Relaxed structures: Pm-3m KMgF3(100) on I41/a BaMoO4(001)

2 cells of KMgF3(100) on 1 of BaMoO4(001), with [01-1] along [100]; the film is strained by +0.0% and +0.0% in the plane and +0.2% along its normal. The learned potential PET-MAD placed the film on the substrate, for up to three pairs of terminations. DFT then relaxed up to 6 Å on each side of the interface, with the rest of the substrate held and the rest of the film rigid, and the same atoms of each slab alone.

The interface (6 Ba, 30 F, 10 K, 10 Mg, 6 Mo and 24 O atoms), relaxed in r2SCAN+rVV10:
86
Lattice="5.5882 0 0 0 5.5882 0 0 0 51.2" pbc="T T F"
O 4.354 2.029 6.85
O 1.219 3.564 6.849
Mo 5.584 2.792 7.841
Ba 2.793 5.587 7.786
O 0.779 1.482 8.779
O 4.805 4.098 8.788
O 3.495 1.492 9.95
O 2.093 4.094 9.95
Ba 5.588 0.001 10.93
Mo 2.795 2.794 10.933
O 1.496 2.102 11.924
O 4.093 3.486 11.924
O 4.093 0.692 13.095
O 1.496 4.896 13.095
Mo 2.794 0 14.087
Ba 0 2.794 14.087
O 2.102 1.299 15.08
O 3.486 4.29 15.08
O 4.896 1.299 16.251
O 0.692 4.29 16.251
Mo 0 0 17.244
Ba 2.794 2.794 17.244
O 1.299 0.692 18.236
O 4.29 4.896 18.236
O 4.29 2.102 19.408
O 1.299 3.486 19.408
Mo 5.583 2.805 20.401
Ba 2.78 5.588 20.389
O 0.731 1.537 21.397
O 4.894 4.122 21.37
O 3.611 1.597 22.411
O 2.03 4.121 22.604
Mo 2.847 2.799 23.467
Ba 5.554 0.051 23.578
O 1.7 1.904 24.463
O 4.119 3.523 24.453
F 0.173 5.462 26.158
F 2.979 5.5 26.338
Mg 1.589 1.336 26.541
Mg 4.316 4.024 26.543
F 0.138 2.663 26.657
F 2.938 2.695 26.809
F 1.501 1.138 28.498
K 4.347 1.285 28.508
K 1.54 4.08 28.507
F 4.396 4.225 28.499
F 2.945 2.683 30.433
Mg 1.545 1.274 30.487
F 0.151 2.683 30.457
Mg 4.345 4.091 30.488
F 0.15 5.477 30.541
F 2.945 5.476 30.509
F 1.548 1.286 32.472
K 4.342 1.286 32.472
K 1.548 4.08 32.472
F 4.342 4.08 32.472
Mg 1.548 1.286 34.45
F 0.151 2.683 34.45
F 2.945 2.683 34.45
Mg 4.342 4.08 34.45
F 0.151 5.477 34.45
F 2.945 5.477 34.45
F 1.548 1.286 36.429
K 4.342 1.286 36.429
K 1.548 4.08 36.429
F 4.342 4.08 36.429
Mg 1.548 1.286 38.408
F 0.151 2.683 38.408
F 2.945 2.683 38.408
Mg 4.342 4.08 38.408
F 0.151 5.477 38.408
F 2.945 5.477 38.408
F 1.547 1.287 40.393
K 4.339 1.284 40.382
K 1.545 4.078 40.382
F 4.341 4.081 40.393
Mg 1.546 1.286 42.385
F 0.15 2.684 42.37
F 2.945 2.683 42.369
Mg 4.34 4.081 42.385
F 0.15 5.477 42.369
F 2.945 5.478 42.37
K 4.342 1.288 44.289
K 1.548 4.082 44.289
F 1.546 1.287 44.364
F 4.34 4.082 44.364

The strained slab of Pm-3m KMgF3(100) alone (30 F, 10 K and 10 Mg atoms), relaxed in r2SCAN+rVV10:
50
Lattice="5.5882 0 0 0 5.5882 0 0 0 32" pbc="T T F"
F 0.144 2.691 7.047
F 2.939 5.486 7.049
F 2.938 2.693 7.052
F 0.144 5.487 7.051
Mg 1.542 1.294 7.162
Mg 4.337 4.089 7.163
K 4.337 1.3 9.043
K 1.544 4.089 9.044
F 1.542 1.292 9.101
F 4.338 4.086 9.101
Mg 1.542 1.291 11.082
F 0.146 2.689 11.073
F 2.941 2.686 11.074
Mg 4.337 4.086 11.082
F 0.143 5.484 11.074
F 2.936 5.478 11.072
F 1.542 1.291 13.061
K 4.336 1.291 13.061
K 1.542 4.085 13.061
F 4.336 4.085 13.061
Mg 1.542 1.291 15.04
F 0.144 2.688 15.04
F 2.938 2.688 15.04
Mg 4.336 4.085 15.04
F 0.144 5.482 15.04
F 2.938 5.482 15.04
F 1.542 1.291 17.018
K 4.336 1.291 17.018
K 1.542 4.085 17.018
F 4.336 4.085 17.018
Mg 1.542 1.291 18.997
F 0.144 2.688 18.997
F 2.938 2.688 18.997
Mg 4.336 4.085 18.997
F 0.144 5.482 18.997
F 2.938 5.482 18.997
F 1.54 1.292 20.982
K 4.333 1.289 20.971
K 1.539 4.083 20.971
F 4.335 4.086 20.982
Mg 1.54 1.292 22.975
F 0.144 2.689 22.959
F 2.938 2.688 22.958
Mg 4.334 4.086 22.975
F 0.144 5.482 22.958
F 2.938 5.483 22.959
K 4.336 1.293 24.878
K 1.542 4.087 24.878
F 1.539 1.292 24.953
F 4.333 4.087 24.953

The interface (6 Ba, 30 F, 10 K, 10 Mg, 6 Mo and 24 O atoms), relaxed in r2SCAN+rVV10:
86
Lattice="5.5882 0 0 0 5.5882 0 0 0 51.2" pbc="T T F"
O 4.354 2.029 6.767
O 1.219 3.564 6.766
Ba 2.793 5.587 7.703
Mo 5.584 2.792 7.758
O 0.779 1.482 8.696
O 4.805 4.098 8.705
O 3.495 1.492 9.867
O 2.093 4.094 9.868
Ba 5.588 0.001 10.847
Mo 2.795 2.794 10.85
O 1.496 2.102 11.841
O 4.093 3.486 11.841
O 4.093 0.692 13.012
O 1.496 4.896 13.012
Mo 2.794 0 14.004
Ba 0 2.794 14.004
O 2.102 1.299 14.997
O 3.486 4.29 14.997
O 4.896 1.299 16.168
O 0.692 4.29 16.168
Mo 0 0 17.161
Ba 2.794 2.794 17.161
O 1.299 0.692 18.153
O 4.29 4.896 18.153
O 4.29 2.102 19.325
O 1.299 3.486 19.325
Mo 5.582 2.81 20.32
Ba 2.773 5.57 20.297
O 0.761 1.57 21.335
O 4.949 4.164 21.284
O 3.649 1.642 22.162
O 2.154 4.236 22.702
Mo 2.986 2.786 23.345
Ba 0.005 0.12 23.517
O 4.409 3.311 24.241
O 1.911 1.81 24.34
F 5.482 0.345 26.38
K 2.706 0.455 26.601
K 5.55 3.166 26.596
F 2.673 3.363 26.577
Mg 5.499 0.417 28.471
F 1.311 1.809 28.484
F 4.113 1.82 28.467
Mg 2.71 3.24 28.493
F 4.116 4.628 28.544
F 1.299 4.632 28.551
K 2.708 0.431 30.492
F 5.497 0.45 30.481
F 2.711 3.205 30.482
K 5.503 3.221 30.49
Mg 5.502 0.429 32.467
F 1.311 1.826 32.467
F 4.105 1.826 32.467
Mg 2.708 3.223 32.467
F 1.311 4.62 32.467
F 4.105 4.62 32.467
K 2.708 0.429 34.446
F 5.502 0.429 34.446
F 2.708 3.223 34.446
K 5.502 3.223 34.446
Mg 5.502 0.429 36.425
F 1.311 1.826 36.425
F 4.105 1.826 36.425
Mg 2.708 3.223 36.425
F 1.311 4.62 36.425
F 4.105 4.62 36.425
K 2.708 0.429 38.403
F 5.502 0.429 38.403
F 2.708 3.223 38.403
K 5.502 3.223 38.403
Mg 5.504 0.429 40.382
F 1.31 1.827 40.391
F 4.104 1.825 40.392
Mg 2.709 3.223 40.382
F 1.31 4.619 40.392
F 4.104 4.621 40.391
K 2.707 0.43 42.421
F 5.501 0.43 42.364
F 2.707 3.224 42.364
K 5.501 3.224 42.421
Mg 5.5 0.429 44.301
Mg 2.705 3.224 44.301
F 1.307 1.827 44.413
F 4.102 1.826 44.415
F 1.308 4.62 44.415
F 4.101 4.621 44.413

The strained slab of Pm-3m KMgF3(100) alone (30 F, 10 K and 10 Mg atoms), relaxed in r2SCAN+rVV10:
50
Lattice="5.5882 0 0 0 5.5882 0 0 0 32" pbc="T T F"
F 5.511 0.408 7.049
F 2.718 3.205 7.048
K 2.718 0.409 7.124
K 5.511 3.206 7.125
Mg 5.512 0.409 9.021
F 1.32 1.807 9.044
F 4.114 1.806 9.043
Mg 2.717 3.203 9.021
F 1.321 4.601 9.044
F 4.115 4.6 9.045
K 2.719 0.41 11.028
F 5.511 0.41 11.018
F 2.718 3.202 11.018
K 5.51 3.202 11.031
Mg 5.511 0.408 13.004
F 1.32 1.806 13.004
F 4.114 1.806 13.004
Mg 2.717 3.203 13.004
F 1.32 4.6 13.004
F 4.114 4.6 13.004
K 2.717 0.408 14.982
F 5.511 0.408 14.982
F 2.717 3.203 14.982
K 5.511 3.203 14.982
Mg 5.511 0.408 16.961
F 1.32 1.806 16.961
F 4.114 1.806 16.961
Mg 2.717 3.203 16.961
F 1.32 4.6 16.961
F 4.114 4.6 16.961
K 2.717 0.408 18.939
F 5.511 0.408 18.939
F 2.717 3.203 18.939
K 5.511 3.203 18.939
Mg 5.513 0.409 20.918
F 1.32 1.806 20.927
F 4.114 1.804 20.928
Mg 2.719 3.203 20.918
F 1.319 4.598 20.928
F 4.114 4.6 20.927
F 5.51 0.409 22.9
F 2.716 3.203 22.9
K 2.716 0.409 22.957
K 5.511 3.204 22.957
Mg 5.509 0.409 24.837
Mg 2.715 3.203 24.837
F 1.317 1.806 24.95
F 4.111 4.6 24.95
F 4.112 1.806 24.951
F 1.317 4.6 24.951
